Relaxed structures: I41md TaAs(001) on Fd-3m MgCu2(111)

5 cells of TaAs(001) on 3 of MgCu2(111), with [1-10] along [10-1]; the film is strained by +4.9% and +0.9% in the plane and −2.0% along its normal. The learned potential PET-MAD placed the film on the substrate, for up to three pairs of terminations. DFT then relaxed up to 6 Å on each side of the interface, with the rest of the substrate held and the rest of the film rigid, and the same atoms of each slab alone.

The interface (20 As, 36 Cu, 18 Mg and 20 Ta atoms), relaxed in r2SCAN+rVV10:
94
Lattice="4.9071 0 0 -2.4536 12.7491 0 0 0 35.84" pbc="T T F"
Mg 4.904 0 7.054
Mg 2.451 4.249 7.054
Mg -0.003 8.499 7.054
Cu -0.001 2.834 7.471
Cu 2.452 7.084 7.471
Cu -0.001 11.334 7.471
Mg 2.452 1.415 7.985
Mg -0.002 5.665 7.985
Mg 2.452 9.915 7.985
Cu -0.002 1.418 9.463
Cu 1.224 3.542 9.464
Cu 3.679 3.538 9.462
Cu 2.452 5.667 9.463
Cu -1.229 7.792 9.464
Cu 1.225 7.788 9.462
Cu -0.002 9.917 9.463
Cu -1.229 12.038 9.462
Cu 1.224 12.041 9.464
Mg 2.453 1.416 10.98
Mg -0.001 5.665 10.98
Mg 2.453 9.915 10.98
Cu 4.906 -0.001 11.452
Cu 2.453 4.249 11.452
Cu -0.001 8.499 11.452
Mg 0 2.833 11.935
Mg 2.454 7.083 11.935
Mg 0 11.332 11.935
Cu 1.227 0.701 13.442
Cu 3.686 0.701 13.429
Cu -1.22 9.193 13.446
Cu 1.223 9.188 13.442
Cu 2.459 11.349 13.384
Cu 2.456 2.827 13.453
Cu 1.224 4.938 13.464
Cu 3.684 4.934 13.457
Cu 0.003 7.063 13.456
Mg 2.46 7.004 14.834
Mg 0.008 2.825 14.912
Mg -0.003 11.355 14.959
Cu 2.449 10.067 15.333
Cu 2.472 1.373 15.408
Cu -0.009 5.605 15.484
Mg 2.475 4.261 16.101
Mg -0.01 8.485 16.05
Mg 2.445 12.742 16.128
Cu 2.443 8.453 16.983
Cu 3.708 2.148 17.323
Cu 1.233 2.154 17.28
Cu 1.286 6.404 17.366
Cu 3.661 6.429 17.434
Cu -1.269 10.594 17.414
Cu 1.222 10.56 17.393
Cu 2.44 0.003 17.571
Cu 0.038 4.255 17.641
Ta 0.03 0.855 19.309
Ta 2.511 3.518 19.293
Ta 2.516 8.554 19.429
Ta 0.072 6.037 19.593
Ta 0.055 11.09 19.596
As 2.487 0.953 20.212
As 0.061 3.432 20.222
As 2.529 6.016 20.289
As 0.061 8.559 20.292
As 2.5 11.097 20.277
Ta 3.728 2.188 22.178
Ta 1.262 4.729 22.208
Ta -1.169 7.283 22.25
Ta 1.282 9.839 22.25
Ta -1.159 12.396 22.2
As 1.276 2.186 23.122
As 3.724 4.723 23.135
As 1.281 7.279 23.149
As -1.169 9.846 23.146
As 1.287 12.4 23.13
Ta 2.507 0.912 25.056
Ta 0.053 3.462 25.056
Ta 2.507 6.012 25.056
Ta 0.053 8.562 25.056
Ta 2.507 11.111 25.056
As 0.054 0.913 25.998
As 2.507 3.463 25.998
As 0.054 6.013 25.998
As 2.507 8.563 25.998
As 0.054 11.113 25.998
Ta 1.278 2.192 27.974
Ta 3.732 4.742 27.974
Ta 1.279 7.292 27.974
Ta -1.175 9.841 27.974
Ta 1.279 12.391 27.974
As 3.729 2.19 28.903
As 1.276 4.74 28.903
As -1.178 7.29 28.903
As 1.276 9.84 28.903
As -1.178 12.39 28.903

The strained slab of I41md TaAs(001) alone (20 As and 20 Ta atoms), relaxed in r2SCAN+rVV10:
40
Lattice="4.9071 0 0 -2.4536 12.7491 0 0 0 22.4" pbc="T T F"
As 3.733 2.184 6.487
As 1.279 4.733 6.484
As -1.174 7.282 6.486
As 1.28 9.832 6.489
As -1.174 12.383 6.49
Ta 1.278 2.189 7.483
Ta 3.732 4.736 7.483
Ta 1.279 7.28 7.483
Ta -1.175 9.83 7.484
Ta 1.279 12.385 7.484
Ta 3.736 2.178 9.242
Ta 1.282 4.73 9.24
Ta -1.172 7.283 9.241
Ta 1.282 9.833 9.243
Ta -1.172 12.379 9.243
As 1.281 2.181 10.146
As 3.735 4.731 10.145
As 1.282 7.282 10.145
As -1.172 9.831 10.146
As 1.281 12.381 10.147
Ta 2.508 0.906 12.028
Ta 0.055 3.456 12.028
Ta 2.508 6.006 12.028
Ta 0.055 8.556 12.028
Ta 2.508 11.105 12.028
As 0.056 0.907 12.97
As 2.509 3.457 12.97
As 0.056 6.007 12.97
As 2.509 8.557 12.97
As 0.056 11.107 12.97
Ta 1.28 2.186 14.947
Ta 3.734 4.736 14.947
Ta 1.28 7.286 14.947
Ta -1.174 9.835 14.947
Ta 1.28 12.385 14.947
As 3.731 2.184 15.875
As 1.277 4.734 15.875
As -1.176 7.284 15.875
As 1.277 9.834 15.875
As -1.176 12.384 15.875

The interface (20 As, 36 Cu, 18 Mg and 20 Ta atoms), relaxed in r2SCAN+rVV10:
94
Lattice="4.9071 0 0 -2.4536 12.7491 0 0 0 34.56" pbc="T T F"
Cu 2.451 0.022 6.511
Cu 1.243 2.114 6.511
Cu 3.661 2.115 6.512
Cu -0.003 4.271 6.511
Cu -1.211 6.364 6.511
Cu 1.207 6.364 6.512
Cu 2.451 8.521 6.511
Cu -1.246 10.614 6.512
Cu 1.243 10.613 6.511
Mg 2.452 4.248 7.802
Mg -0.001 8.498 7.802
Mg 2.452 12.748 7.802
Cu -0.001 2.834 8.425
Cu 2.453 7.084 8.425
Cu -0.001 11.333 8.425
Mg 2.454 1.415 8.926
Mg 0 5.664 8.926
Mg 2.454 9.914 8.926
Cu 0.001 1.415 10.394
Cu 1.23 3.544 10.393
Cu 3.679 3.543 10.394
Cu 2.454 5.664 10.394
Cu -1.223 7.794 10.393
Cu 1.225 7.792 10.394
Cu 0 9.914 10.394
Cu -1.228 12.042 10.394
Cu 1.23 12.044 10.393
Mg 2.465 1.441 11.889
Mg 0.017 5.675 11.897
Mg 2.421 9.886 11.872
Cu 0 0.028 12.359
Cu 2.483 4.242 12.402
Cu -0.015 8.464 12.4
Mg -0.034 11.335 12.815
Mg 0.035 2.852 12.928
Mg 2.457 7.068 12.965
Cu 3.639 0.712 14.343
Cu -1.332 9.209 14.319
Cu 2.39 11.329 14.275
Cu 1.209 0.739 14.358
Cu 2.525 2.814 14.414
Cu 3.817 4.943 14.36
Cu 1.339 4.999 14.428
Cu 1.141 9.242 14.392
Cu -0.019 7.082 14.473
Mg -0.133 11.376 15.725
Mg 0.293 2.771 15.972
Mg 2.297 7.152 16.067
Cu 2.314 10.028 16.401
Cu 0.205 5.574 16.538
Cu 2.478 1.289 16.566
Mg 2.309 12.651 16.601
Mg 2.927 4.204 16.671
Mg -0.327 8.714 16.734
Ta -0.974 6.539 18.705
Ta 1.71 9.078 18.72
Ta -0.873 11.61 18.671
Ta 3.944 1.556 18.772
Ta 1.179 4.01 18.765
As 1.486 1.418 19.494
As 3.688 4.053 19.538
As 1.478 6.557 19.514
As -0.787 9.091 19.527
As 1.576 11.666 19.486
Ta 0.279 0.171 21.469
Ta 2.668 2.709 21.489
Ta 0.224 5.267 21.476
Ta 2.761 7.811 21.473
Ta 0.326 10.386 21.474
As 2.729 0.169 22.391
As 0.226 2.713 22.39
As 2.687 5.264 22.406
As 0.297 7.832 22.399
As 2.765 10.376 22.387
Ta 1.495 1.446 24.314
Ta 3.949 3.995 24.314
Ta 1.495 6.545 24.314
Ta -0.959 9.095 24.314
Ta 1.495 11.645 24.314
As 3.95 1.447 25.256
As 1.496 3.997 25.256
As -0.958 6.546 25.256
As 1.496 9.096 25.256
As -0.958 11.646 25.256
Ta 2.72 0.176 27.233
Ta 0.267 2.725 27.233
Ta 2.72 5.275 27.233
Ta 0.267 7.825 27.233
Ta 2.72 10.375 27.233
As 0.264 0.174 28.161
As 2.718 2.724 28.161
As 0.264 5.274 28.161
As 2.718 7.824 28.161
As 0.264 10.373 28.161

The interface (20 As, 36 Cu, 18 Mg and 20 Ta atoms), relaxed in r2SCAN+rVV10:
94
Lattice="4.9071 0 0 -2.4536 12.7491 0 0 0 35.84" pbc="T T F"
Cu 0 2.834 6.924
Cu 2.453 7.084 6.924
Cu 0 11.334 6.924
Mg 2.453 1.415 7.402
Mg -0.001 5.665 7.402
Mg 2.453 9.914 7.402
Cu -0.006 1.416 8.846
Cu 1.227 3.541 8.849
Cu 3.678 3.545 8.845
Cu 2.448 5.666 8.846
Cu -1.227 7.791 8.849
Cu 1.225 7.794 8.845
Cu -0.006 9.915 8.846
Cu -1.229 12.044 8.845
Cu 1.227 12.04 8.849
Mg 2.453 1.413 10.366
Mg 0 5.663 10.366
Mg 2.453 9.912 10.366
Cu 0 0.001 10.825
Cu 2.453 4.25 10.825
Cu 0 8.5 10.825
Mg 0.001 2.83 11.339
Mg 2.454 7.079 11.339
Mg 0.001 11.329 11.339
Cu 1.224 0.72 12.839
Cu 3.665 0.715 12.8
Cu 2.478 2.828 12.805
Cu 1.264 4.966 12.845
Cu 3.732 4.954 12.808
Cu 0.007 7.055 12.844
Cu -1.262 9.198 12.794
Cu 1.204 9.201 12.796
Cu 2.428 11.315 12.805
Mg 0.091 2.839 14.335
Mg 2.437 7.072 14.326
Mg -0.094 11.333 14.33
Cu 2.352 9.863 14.835
Cu 2.493 1.459 14.874
Cu 0.09 5.612 14.973
Mg 2.605 4.252 15.123
Mg -0.068 8.48 15.116
Mg 2.381 12.743 15.125
Cu 0.853 10.573 16.731
Cu 2.146 0.069 16.833
Cu 3.915 2.035 16.817
Cu 0.677 4.051 16.844
Cu -1.224 6.556 16.808
Cu -1.596 10.762 16.812
Cu 2.056 8.43 16.884
Cu 1.208 6.295 17.744
Mg 3.354 4.28 17.849
Mg -0.538 8.838 17.834
Mg 1.94 12.49 17.862
Cu 1.419 2.057 17.955
Ta 1.713 9.431 19.457
Ta -0.736 11.86 19.472
Ta 3.933 1.825 19.628
Ta -1.05 6.742 19.57
Ta 1.297 4.295 19.686
As 1.498 1.69 20.443
As 1.428 6.878 20.399
As -0.8 9.344 20.403
As 1.67 11.937 20.412
As 3.792 4.303 20.506
Ta 2.772 8.099 22.335
Ta 0.355 10.649 22.337
Ta 0.303 0.451 22.376
Ta 2.689 2.985 22.397
Ta 0.262 5.552 22.374
As 2.754 0.435 23.282
As 0.25 2.996 23.294
As 2.718 5.554 23.294
As 0.31 8.111 23.286
As 2.792 10.652 23.272
Ta 1.519 1.723 25.203
Ta 3.972 4.273 25.203
Ta 1.519 6.823 25.203
Ta -0.935 9.373 25.203
Ta 1.519 11.922 25.203
As 3.973 1.724 26.146
As 1.52 4.274 26.146
As -0.934 6.824 26.146
As 1.52 9.374 26.146
As -0.934 11.924 26.146
Ta 2.744 0.453 28.122
Ta 0.291 3.003 28.122
Ta 2.744 5.553 28.122
Ta 0.291 8.103 28.122
Ta 2.744 10.652 28.122
As 0.288 0.452 29.05
As 2.741 3.001 29.05
As 0.288 5.551 29.05
As 2.741 8.101 29.05
As 0.288 10.651 29.05
